Relaxed structures: C2/c BiVO4(11-1) on P63mc GaN(10-10)

2 cells of BiVO4(11-1) on 4 of GaN(10-10), with [101] along [0001]; the film is strained by +1.3% and +0.7% in the plane and −0.8% along its normal. The learned potential PET-MAD placed the film on the substrate, for up to three pairs of terminations. DFT then relaxed up to 6 Å on each side of the interface, with the rest of the substrate held and the rest of the film rigid, and the same atoms of each slab alone.

The interface (16 Bi, 56 Ga, 56 N, 64 O and 16 V atoms), relaxed in r2SCAN+rVV10:
208
Lattice="0 5.1828 0 -12.7295 0 0 0 0 50.4" pbc="T T F"
N -9.547 3.224 6.801
N -6.364 3.224 6.801
N -3.182 3.224 6.801
N 0 3.224 6.801
Ga -9.548 5.015 7.065
Ga -6.366 5.015 7.065
Ga -3.183 5.015 7.065
Ga -0.001 5.015 7.065
Ga -11.137 2.605 7.606
Ga -7.954 2.605 7.606
Ga -4.772 2.605 7.606
Ga -1.59 2.605 7.606
N -11.139 0.658 7.68
N -7.957 0.658 7.68
N -4.774 0.658 7.68
N -1.592 0.658 7.68
N -11.137 3.223 9.526
N -7.955 3.223 9.526
N -4.773 3.223 9.526
N -1.59 3.223 9.526
Ga -11.139 5.163 9.58
Ga -7.957 5.163 9.58
Ga -4.774 5.163 9.58
Ga -1.592 5.163 9.58
N -9.549 0.646 10.444
N -6.367 0.646 10.444
N -3.184 0.646 10.444
N -0.002 0.646 10.444
Ga -9.546 2.606 10.434
Ga -6.364 2.606 10.434
Ga -3.181 2.606 10.434
Ga 0.001 2.606 10.434
Ga -9.547 0 12.282
Ga -6.365 0 12.282
Ga -3.182 0 12.282
Ga 0 0 12.282
N -9.547 3.23 12.282
N -6.365 3.23 12.282
N -3.182 3.23 12.282
N 0 3.23 12.282
N -11.138 0.639 13.201
N -7.956 0.639 13.201
N -4.774 0.639 13.201
N -1.591 0.639 13.201
Ga -11.138 2.591 13.201
Ga -7.956 2.591 13.201
Ga -4.774 2.591 13.201
Ga -1.591 2.591 13.201
Ga -11.138 0 15.038
Ga -7.956 0 15.038
Ga -4.774 0 15.038
Ga -1.591 0 15.038
N -11.138 3.23 15.038
N -7.956 3.23 15.038
N -4.774 3.23 15.038
N -1.591 3.23 15.038
N -9.547 0.639 15.957
N -6.365 0.639 15.957
N -3.182 0.639 15.957
N 0 0.639 15.957
Ga -9.547 2.591 15.957
Ga -6.365 2.591 15.957
Ga -3.182 2.591 15.957
Ga 0 2.591 15.957
Ga -9.547 0 17.794
Ga -6.365 0 17.794
Ga -3.182 0 17.794
Ga 0 0 17.794
N -9.547 3.23 17.794
N -6.365 3.23 17.794
N -3.182 3.23 17.794
N 0 3.23 17.794
N -11.138 0.639 18.713
N -7.956 0.639 18.713
N -4.774 0.639 18.713
N -1.591 0.639 18.713
Ga -11.138 2.591 18.713
Ga -7.956 2.591 18.713
Ga -4.774 2.591 18.713
Ga -1.591 2.591 18.713
Ga -11.175 0.001 20.544
Ga -7.909 0.011 20.537
N -11.168 3.231 20.547
N -7.941 3.244 20.54
Ga -4.786 0.006 20.556
Ga -1.575 0 20.561
N -4.763 3.234 20.557
N -1.599 3.225 20.571
N -9.542 0.663 21.338
N -3.177 0.641 21.42
Ga -9.546 2.599 21.382
N -6.356 0.644 21.504
N -0.001 0.614 21.54
Ga -6.351 2.591 21.467
Ga -3.193 2.587 21.506
Ga -0.022 2.565 21.469
Ga -9.505 0.043 23.13
Ga -3.193 0.001 23.236
N -9.583 3.285 23.234
N -6.36 3.27 23.281
Ga -6.335 0.038 23.439
N -3.19 3.213 23.399
N -0.015 3.195 23.351
Ga -0.008 5.144 23.475
Ga -11.136 2.468 23.976
N -8.018 0.76 24.141
Ga -7.973 2.66 24.077
N -11.013 0.616 24.158
N -4.698 0.628 24.238
Ga -1.589 2.448 24.232
Ga -4.834 2.514 24.241
N -1.659 0.549 24.263
O -8.123 3.658 25.757
O -5.248 3.278 25.958
Bi -9.43 0.396 26.105
O -1.377 2.883 26.062
Bi -3.147 4.771 26.219
O -11.836 1.418 26.589
V -6.766 3.275 26.891
O -10.794 3.949 26.905
V -0.524 1.862 27.245
O -4.409 1.005 27.271
O -7.33 1.766 27.44
O -1.492 0.418 27.591
O -6.733 4.298 28.15
O -2.957 3.076 28.334
O -9.291 0.089 28.496
V -10.553 4.167 28.584
V -3.993 1.753 28.728
O -0.114 2.608 28.764
O -9.925 2.737 29.396
O -5.407 2.365 29.519
O -11.816 5.025 29.45
O -3.446 0.441 29.699
Bi -7.881 1.672 29.697
Bi -1.423 4.31 29.661
Bi -11.542 1.617 30.883
Bi -5.079 4.164 30.943
O -9.443 0.404 31.105
O -3.073 3.007 31.073
O -7.522 3.579 31.139
O -1.101 1.019 31.256
O -6.553 0.95 31.646
O -0.188 3.541 31.646
V -2.463 1.697 32.044
V -8.827 4.288 32.044
O -3.57 0.446 32.33
O -9.935 3.037 32.33
O -11.496 0.327 32.916
O -5.131 2.918 32.916
V -6.242 1.672 33.198
V -12.607 4.263 33.198
O -2.15 2.42 33.596
O -8.515 5.011 33.596
O -7.592 2.432 34.02
O -1.227 5.024 34.02
O -5.648 0.405 34.195
O -12.013 2.996 34.195
Bi -9.87 1.704 34.387
Bi -3.506 4.296 34.387
Bi -0.916 1.665 35.488
Bi -7.281 4.256 35.488
O -11.503 0.365 35.68
O -5.138 2.956 35.68
O -3.192 0.936 35.859
O -9.557 3.527 35.859
O -8.633 0.948 36.282
O -2.268 3.54 36.282
V -4.542 1.696 36.68
V -10.907 4.287 36.68
O -5.65 0.445 36.966
O -12.015 3.036 36.966
O -0.847 0.325 37.552
O -7.211 2.917 37.552
V -8.322 1.67 37.834
V -1.957 4.262 37.834
O -4.23 2.418 38.232
O -10.594 5.01 38.232
O -9.671 2.431 38.656
O -3.307 5.022 38.656
O -7.716 0.415 38.815
O -1.352 3.006 38.815
Bi -11.838 1.714 39.016
Bi -5.473 4.306 39.016
Bi -2.976 1.722 40.169
Bi -9.341 4.313 40.169
O -0.842 0.212 40.28
O -7.207 2.803 40.28
O -5.19 0.96 40.523
O -11.555 3.551 40.523
O -10.525 0.965 40.985
O -4.16 3.556 40.985
V -6.606 1.623 41.292
V -0.241 4.214 41.292
O -7.651 0.201 41.568
O -1.287 2.793 41.568
O -2.873 0.619 42.289
O -9.238 3.211 42.289
V -10.285 1.784 42.544
V -3.92 4.376 42.544
O -6.468 2.387 42.796
O -0.103 4.978 42.796
O -11.769 2.287 43.209
O -5.404 4.878 43.209
Bi -1.18 1.666 43.395
Bi -7.545 4.258 43.395
O -9.494 0.803 43.593
O -3.129 3.395 43.593

The strained slab of C2/c BiVO4(11-1) alone (16 Bi, 64 O and 16 V atoms), relaxed in r2SCAN+rVV10:
96
Lattice="0 5.1828 0 -12.7295 0 0 0 0 30.72" pbc="T T F"
O -7.634 0.014 6.718
O -1.27 2.606 6.719
Bi -9.56 1.748 6.916
Bi -3.196 4.34 6.915
O -11.713 1.129 7.108
O -5.348 3.721 7.107
O -4.287 1.024 7.501
O -10.652 3.615 7.502
V -0.474 1.618 7.764
V -6.838 4.21 7.764
O -1.514 0.184 8.012
O -7.878 2.775 8.011
O -9.477 0.625 8.736
O -3.112 3.216 8.735
V -4.152 1.786 9.009
V -10.517 4.377 9.009
O -0.256 2.44 9.323
O -6.62 5.031 9.323
O -5.572 2.441 9.783
O -11.936 5.032 9.784
O -3.548 0.601 10.015
O -9.913 3.192 10.016
Bi -7.781 1.668 10.138
Bi -1.416 4.259 10.138
Bi -11.636 1.682 11.299
Bi -5.271 4.274 11.299
O -9.408 0.379 11.471
O -3.043 2.97 11.471
O -1.057 0.995 11.697
O -7.422 3.586 11.697
O -6.542 0.964 12.064
O -0.177 3.555 12.064
V -2.451 1.711 12.462
V -8.816 4.302 12.462
O -3.559 0.46 12.747
O -9.924 3.051 12.747
O -11.485 0.341 13.334
O -5.12 2.932 13.334
V -6.231 1.685 13.616
V -12.596 4.277 13.616
O -2.138 2.433 14.013
O -8.503 5.025 14.013
O -7.58 2.446 14.438
O -1.215 5.037 14.438
O -5.636 0.419 14.613
O -12.001 3.01 14.613
Bi -9.859 1.718 14.804
Bi -3.494 4.309 14.804
Bi -0.905 1.679 15.906
Bi -7.27 4.27 15.906
O -11.492 0.379 16.098
O -5.127 2.97 16.098
O -3.181 0.949 16.277
O -9.546 3.541 16.277
O -8.621 0.962 16.7
O -2.257 3.553 16.7
V -4.531 1.709 17.098
V -10.896 4.301 17.098
O -5.639 0.458 17.383
O -12.003 3.05 17.383
O -0.835 0.339 17.97
O -7.2 2.931 17.97
V -8.311 1.684 18.252
V -1.946 4.275 18.252
O -4.218 2.432 18.649
O -10.583 5.023 18.649
O -9.66 2.445 19.073
O -3.295 5.036 19.073
O -7.705 0.429 19.233
O -1.34 3.02 19.233
Bi -11.827 1.728 19.434
Bi -5.462 4.319 19.434
Bi -2.965 1.736 20.587
Bi -9.33 4.327 20.587
O -0.831 0.226 20.698
O -7.195 2.817 20.698
O -5.178 0.974 20.941
O -11.543 3.565 20.941
O -10.513 0.979 21.403
O -4.149 3.57 21.403
V -6.594 1.636 21.71
V -0.229 4.228 21.71
O -7.64 0.215 21.985
O -1.275 2.806 21.985
O -2.862 0.633 22.707
O -9.227 3.224 22.707
V -10.273 1.798 22.962
V -3.909 4.389 22.962
O -6.456 2.401 23.214
O -0.092 4.992 23.214
O -11.758 2.3 23.626
O -5.393 4.892 23.626
Bi -1.168 1.68 23.813
Bi -7.533 4.271 23.813
O -9.483 0.817 24.01
O -3.118 3.409 24.01
